Relaxed structures from a DFT study of a free-standing 0.68 nm thick (110) film of Ir (Fm-3m); 5 atomic layers, with 9.5 H atoms/nm² adsorbed in an ordered layer on the top face

They can include metastable forms, forms that only their symmetry keeps from distorting, and reference structures, such as a clean host or a free molecule. Many lattices were held, and may come from another functional.

A film (1 H and 5 Ir atoms), relaxed in PBEsol:
6
Lattice="2.724 0 0 0 3.8524 0 0 0 20.4" pbc="T T F"
Ir 0.021 0.004 7.558
Ir 1.381 1.931 8.711
Ir 0.018 0.004 10.143
Ir 1.377 1.93 11.603
Ir 0.016 0.004 12.83
H 2.666 0 14.438

A film (1 H and 5 Ir atoms), relaxed in PBEsol:
6
Lattice="2.724 0 0 0 3.8524 0 0 0 20.4" pbc="T T F"
Ir 2.692 0.199 7.457
Ir 1.329 2.125 8.605
Ir 2.69 0.196 10.041
Ir 1.328 2.13 11.399
Ir 2.692 0.189 12.674
H 1.331 0.317 13.826

A film (1 H and 5 Ir atoms), relaxed in PBEsol:
6
Lattice="2.724 0 0 0 3.8524 0 0 0 20.4" pbc="T T F"
Ir 0.005 0.318 7.479
Ir 1.368 2.245 8.627
Ir 0.005 0.318 10.063
Ir 1.368 2.245 11.421
Ir 0.005 0.318 12.698
H 1.368 0.318 13.857

A film (1 H and 5 Ir atoms), relaxed in r2SCAN:
6
Lattice="2.724 0 0 0 3.8524 0 0 0 20.4" pbc="T T F"
Ir 0.005 0.318 7.451
Ir 1.368 2.245 8.606
Ir 0.005 0.318 10.053
Ir 1.368 2.245 11.439
Ir 0.005 0.318 12.718
H 1.368 0.318 13.876

A film (1 H and 5 Ir atoms, net moment 0.8 μB), relaxed in r2SCAN:
6
Lattice="2.724 0 0 0 3.8524 0 0 0 20.4" pbc="T T F"
Ir 0.005 0.318 7.453
Ir 1.368 2.245 8.603
Ir 0.005 0.318 10.053
Ir 1.368 2.245 11.443
Ir 0.005 0.318 12.717
H 1.368 0.318 13.875

A film (1 H and 5 Ir atoms), relaxed in PBEsol:
6
Lattice="2.724 0 0 0 3.8524 0 0 0 20.4" pbc="T T F"
Ir 0.006 0.151 7.351
Ir 1.368 2.081 8.508
Ir 0.006 0.146 9.927
Ir 1.368 2.109 11.35
Ir 0.006 0.15 12.539
H 0.006 1.161 13.793

A film (1 H and 5 Ir atoms), relaxed in r2SCAN:
6
Lattice="2.724 0 0 0 3.8524 0 0 0 20.4" pbc="T T F"
Ir 0.006 0.163 7.316
Ir 1.368 2.093 8.476
Ir 0.006 0.153 9.908
Ir 1.368 2.122 11.365
Ir 0.006 0.161 12.554
H 0.006 1.106 13.848

A film (1 H and 5 Ir atoms, net moment 0.9 μB), relaxed in r2SCAN:
6
Lattice="2.724 0 0 0 3.8524 0 0 0 20.4" pbc="T T F"
Ir 0.006 0.162 7.314
Ir 1.368 2.095 8.475
Ir 0.006 0.151 9.91
Ir 1.368 2.123 11.367
Ir 0.006 0.162 12.553
H 0.006 1.105 13.848
